Relaxed structures: Fddd TiGe2(010) on Pm-3m ScAl3(111)

4 cells of TiGe2(010) on 3 of ScAl3(111), with [10-1] along [1-21]; the film is strained by −0.4% and −1.0% in the plane and +0.6% along its normal. The learned potential PET-MAD placed the film on the substrate, for up to three pairs of terminations. DFT then relaxed up to 6 Å on each side of the interface, with the rest of the substrate held and the rest of the film rigid, and the same atoms of each slab alone.

The interface (45 Al, 48 Ge, 15 Sc and 24 Ti atoms), relaxed in r2SCAN+rVV10:
132
Lattice="0 9.9926 0 -8.6538 -4.9963 0 0 0 38.4" pbc="T T F"
Al -7.195 -4.149 7.564
Al -5.771 -1.688 7.565
Al -7.231 0.847 7.566
Al -4.311 0.848 7.564
Al -1.462 0.847 7.566
Al -2.887 3.308 7.565
Al -4.347 5.843 7.566
Al -1.426 5.844 7.564
Al -0.002 8.304 7.565
Sc -2.889 -1.661 7.65
Sc -5.774 3.335 7.65
Sc -0.005 3.335 7.65
Al -7.203 -2.502 9.966
Al -4.34 -2.502 9.966
Sc -5.772 0.001 10.028
Al -2.888 0.013 9.964
Sc -0.003 0.001 10.028
Al -7.224 2.494 9.966
Al -4.318 2.494 9.966
Al -1.455 2.494 9.966
Al -5.772 5.01 9.964
Sc -2.888 4.997 10.028
Al -0.003 5.01 9.964
Al -1.434 7.49 9.966
Sc -5.769 -3.331 12.345
Al -7.212 -0.833 12.345
Al -4.327 -0.833 12.345
Al -1.442 -0.833 12.345
Al -5.769 1.665 12.345
Sc -2.885 1.665 12.345
Al 0 1.665 12.345
Al -7.212 4.164 12.345
Al -4.327 4.164 12.345
Al -1.442 4.164 12.345
Al -2.885 6.662 12.345
Sc 0 6.662 12.345
Al -7.21 -4.149 14.633
Al -1.425 5.808 14.642
Al -5.769 -1.629 14.708
Al -7.188 0.825 14.722
Al -4.334 0.837 14.742
Al -1.467 0.827 14.66
Al -8.632 3.306 14.686
Al -2.89 3.317 14.65
Sc -5.765 3.373 14.735
Al -4.351 5.863 14.694
Sc -0.015 3.3 14.777
Sc -2.845 8.293 14.773
Sc -8.637 -4.958 16.868
Sc -2.86 4.999 16.871
Al -7.114 -2.574 17.062
Al -4.352 -2.442 17.093
Al -2.774 -0.057 17.077
Al -7.183 2.443 17.096
Al -4.326 2.577 17.067
Al -0.062 5.111 17.058
Sc -5.758 0.012 17.182
Al -1.403 2.541 17.526
Al -5.756 5 17.48
Al -1.402 7.515 17.491
Ge -3.687 1.141 19.047
Ge -7.808 -1.126 19.067
Ge -7.85 3.878 19.074
Ge -3.593 6.171 19.088
Ti -5.745 -2.507 19.628
Ti -1.423 0.035 19.634
Ti -1.383 5.021 19.64
Ti -5.736 2.517 19.693
Ge -5.746 0.004 20.224
Ge -1.396 2.53 20.25
Ge -1.413 7.526 20.296
Ge -5.731 5.005 20.375
Ge -7.916 -3.726 20.993
Ge -3.583 -1.227 20.986
Ge -7.897 1.262 20.985
Ge -3.547 3.769 20.993
Ti -3.571 1.287 21.735
Ti -7.901 3.753 21.747
Ti -7.898 -1.241 21.767
Ti -3.567 6.272 21.756
Ge -5.734 -2.474 22.462
Ge -1.415 0.024 22.455
Ge -5.729 2.518 22.476
Ge -1.4 5.021 22.463
Ge -5.732 0.02 23.183
Ge -1.406 2.522 23.182
Ge -5.734 5.019 23.184
Ge -1.405 7.518 23.18
Ti -7.9 -3.727 23.827
Ti -3.573 -1.225 23.826
Ti -7.894 1.27 23.824
Ti -3.569 3.77 23.826
Ge -7.895 -1.228 24.597
Ge -3.568 1.27 24.597
Ge -7.895 3.769 24.597
Ge -3.568 6.267 24.597
Ge -5.731 -2.478 25.335
Ge -1.404 0.02 25.335
Ge -5.731 2.519 25.335
Ge -1.404 5.017 25.335
Ti -5.733 0.023 26.064
Ti -1.406 2.521 26.064
Ti -5.733 5.019 26.064
Ti -1.406 7.517 26.064
Ge -7.895 -3.723 26.786
Ge -3.568 -1.225 26.786
Ge -7.895 1.273 26.786
Ge -3.568 3.772 26.786
Ge -7.895 -1.224 27.446
Ge -3.568 1.275 27.446
Ge -7.895 3.773 27.446
Ge -3.568 6.271 27.446
Ti -5.732 -2.474 28.118
Ti -1.405 0.025 28.118
Ti -5.732 2.523 28.118
Ti -1.405 5.021 28.118
Ge -5.734 0.024 29.056
Ge -1.407 2.522 29.056
Ge -5.734 5.02 29.056
Ge -1.407 7.518 29.056
Ge -7.899 -3.729 29.681
Ge -3.573 -1.231 29.681
Ge -7.899 1.267 29.681
Ge -3.573 3.765 29.681
Ti -7.889 -1.233 30.179
Ti -3.562 1.266 30.179
Ti -7.889 3.764 30.179
Ti -3.562 6.262 30.179
Ge -5.732 -2.498 30.91
Ge -1.405 0 30.91
Ge -5.732 2.498 30.91
Ge -1.405 4.997 30.91

The strained slab of Fddd TiGe2(010) alone (48 Ge and 24 Ti atoms), relaxed in r2SCAN+rVV10:
72
Lattice="0 9.9926 0 -8.6538 -4.9963 0 0 0 25.6" pbc="T T F"
Ge -7.893 -1.331 6.823
Ge -3.566 1.168 6.822
Ge -7.892 3.669 6.823
Ge -3.565 6.165 6.822
Ti -5.69 -2.492 7.574
Ti -1.365 0.005 7.574
Ti -5.691 2.504 7.574
Ti -1.364 5.002 7.574
Ge -5.754 0.006 8.028
Ge -1.428 2.504 8.029
Ge -5.754 5.003 8.028
Ge -1.427 7.501 8.03
Ge -7.888 -3.705 8.692
Ge -3.561 -1.207 8.694
Ge -7.888 1.291 8.694
Ge -3.561 3.79 8.694
Ti -7.874 -1.216 9.632
Ti -3.548 1.283 9.633
Ti -7.875 3.78 9.633
Ti -3.547 6.279 9.633
Ge -5.715 -2.473 10.316
Ge -1.388 0.025 10.316
Ge -5.715 2.524 10.316
Ge -1.388 5.022 10.316
Ge -5.717 0.03 10.979
Ge -1.39 2.528 10.979
Ge -5.716 5.026 10.979
Ge -1.389 7.524 10.979
Ti -7.88 -3.715 11.63
Ti -3.554 -1.217 11.63
Ti -7.88 1.281 11.631
Ti -3.554 3.78 11.63
Ge -7.881 -1.218 12.434
Ge -3.555 1.281 12.434
Ge -7.881 3.779 12.434
Ge -3.555 6.277 12.434
Ge -5.717 -2.467 13.172
Ge -1.39 0.031 13.172
Ge -5.717 2.529 13.172
Ge -1.39 5.027 13.172
Ti -5.719 0.033 13.902
Ti -1.392 2.531 13.902
Ti -5.719 5.029 13.902
Ti -1.392 7.527 13.902
Ge -7.881 -3.712 14.624
Ge -3.554 -1.214 14.624
Ge -7.881 1.284 14.624
Ge -3.554 3.782 14.624
Ge -7.881 -1.213 15.283
Ge -3.555 1.285 15.283
Ge -7.881 3.783 15.283
Ge -3.555 6.281 15.283
Ti -5.718 -2.463 15.955
Ti -1.392 0.035 15.955
Ti -5.718 2.533 15.955
Ti -1.392 5.031 15.955
Ge -5.72 0.034 16.894
Ge -1.393 2.532 16.894
Ge -5.72 5.03 16.894
Ge -1.393 7.529 16.894
Ge -7.886 -3.719 17.518
Ge -3.559 -1.221 17.518
Ge -7.886 1.277 17.518
Ge -3.559 3.775 17.518
Ti -7.875 -1.222 18.017
Ti -3.548 1.276 18.017
Ti -7.875 3.774 18.017
Ti -3.548 6.272 18.017
Ge -5.718 -2.488 18.747
Ge -1.392 0.01 18.747
Ge -5.718 2.509 18.747
Ge -1.392 5.007 18.747
